Relaxed crystal structures

K2Mg(SeO3)2 (R-3m), relaxed in r2SCAN+rVV10:
{"group": "R-3m", "cell": {"a": 5.508, "c": 18.308}, "sites": [["K", "6c", 0, 0, 0.194], ["Mg", "3a", 0, 0, 0], ["Se", "6c", 0, 0, 0.3683], ["O", "18h", 0.1617, 0.8383, 0.593]]}

K2Mg2TeO6 (P63/mcm), relaxed in r2SCAN+rVV10:
{"group": "P6_3/mcm", "cell": {"a": 5.261, "c": 12.333}, "sites": [["K", "4c", "1/3", "2/3", 0.25], ["Mg", "4d", "1/3", "2/3", 0], ["Te", "2b", 0, 0, 0], ["O", "12k", 0.3108, 0, 0.0853]]}

K2Mg(CO3)2 (P-3m1), relaxed in r2SCAN+rVV10:
{"group": "P-3m1", "cell": {"a": 5.174, "c": 6.064}, "sites": [["K", "2d", "1/3", "2/3", 0.6727], ["Mg", "1a", 0, 0, 0], ["C", "2d", "1/3", "2/3", 0.1915], ["O", "6i", 0.1898, 0.8102, 0.1983]]}

K2Mg2(CO3)3 (P63/mmc), relaxed in r2SCAN+rVV10:
{"group": "P6_3/mmc", "cell": {"a": 5.037, "c": 16.905}, "sites": [["K", "4f", "1/3", "2/3", 0.5423], ["Mg", "4f", "1/3", "2/3", 0.1678], ["C", "4e", 0, 0, 0.0988], ["C", "2d", "2/3", "1/3", 0.25], ["O", "12k", 0.147, 0.294, 0.0966], ["O", "6h", 0.5187, 0.0374, 0.25]]}

K2Mg2(CO3)3 (R32), relaxed in r2SCAN+rVV10:
{"group": "R32", "cell": {"a": 4.979, "c": 24.63}, "sites": [["K", "6c", 0, 0, 0.14], ["Mg", "6c", 0, 0, 0.2869], ["C", "3a", 0, 0, 0], ["C", "6c", 0, 0, 0.4309], ["O", "9d", 0.2595, 0, 0], ["O", "18f", 0.461, 0.4977, 0.0988]]}

MgCO3 (P63/mmc), relaxed in r2SCAN+rVV10:
{"group": "P6_3/mmc", "cell": {"a": 4.863, "c": 5.511}, "sites": [["Mg", "2a", 0, 0, 0], ["C", "2c", "1/3", "2/3", 0.25], ["O", "6h", 0.1814, 0.3628, 0.25]]}

KMgBe3N3 (P-31m), relaxed in r2SCAN+rVV10:
{"group": "P-31m", "cell": {"a": 5.015, "c": 8.03}, "sites": [["K", "2d", "1/3", "2/3", 0.5], ["Mg", "2c", "1/3", "2/3", 0], ["Be", "6k", 0.6914, 0, 0.205], ["N", "6k", 0.3477, 0, 0.1931]]}

K6Mg5(CO3)8 (R-3m), relaxed in r2SCAN+rVV10:
{"group": "R-3m", "cell": {"a": 5.062, "c": 67.677}, "sites": [["K", "6c", 0, 0, 0.3016], ["K", "6c", 0, 0, 0.053], ["K", "6c", 0, 0, 0.156], ["Mg", "3a", 0, 0, 0], ["Mg", "6c", 0, 0, 0.2493], ["Mg", "6c", 0, 0, 0.2083], ["C", "6c", 0, 0, 0.3514], ["C", "6c", 0, 0, 0.4002], ["C", "6c", 0, 0, 0.1045], ["C", "6c", 0, 0, 0.4755], ["O", "18h", 0.1868, 0.8132, 0.0185], ["O", "18h", 0.4798, 0.5202, 0.0663], ["O", "18h", 0.8526, 0.1474, 0.1045], ["O", "18h", 0.4798, 0.5202, 0.1427]]}

K2Mg(CO3)2 (P63mc), relaxed in r2SCAN+rVV10:
{"group": "P6_3mc", "cell": {"a": 5.162, "c": 11.619}, "sites": [["K", "2b", "1/3", "2/3", 0.687], ["K", "2a", 0, 0, 0.8409], ["Mg", "2b", "1/3", "2/3", 0.0029], ["C", "2a", 0, 0, 0.0997], ["C", "2b", "1/3", "2/3", 0.3958], ["O", "6c", 0.1438, 0.8562, 0.1034], ["O", "6c", 0.5224, 0.4776, 0.8942]]}

K6Mg5(CO3)8 (R-3), relaxed in r2SCAN+rVV10:
{"group": "R-3", "cell": {"a": 5.022, "c": 66.185}, "sites": [["K", "6c", 0, 0, 0.3666], ["K", "6c", 0, 0, 0.054], ["K", "6c", 0, 0, 0.1566], ["Mg", "3a", 0, 0, 0], ["Mg", "6c", 0, 0, 0.4213], ["Mg", "6c", 0, 0, 0.211], ["C", "6c", 0, 0, 0.3147], ["C", "6c", 0, 0, 0.2642], ["C", "6c", 0, 0, 0.1052], ["C", "6c", 0, 0, 0.4746], ["O", "18f", 0.8143, 0.186, 0.019], ["O", "18f", 0.5, 0.4612, 0.0687], ["O", "18f", 0.2575, 0, 0.1052], ["O", "18f", 0.4604, 0.4992, 0.1417]]}
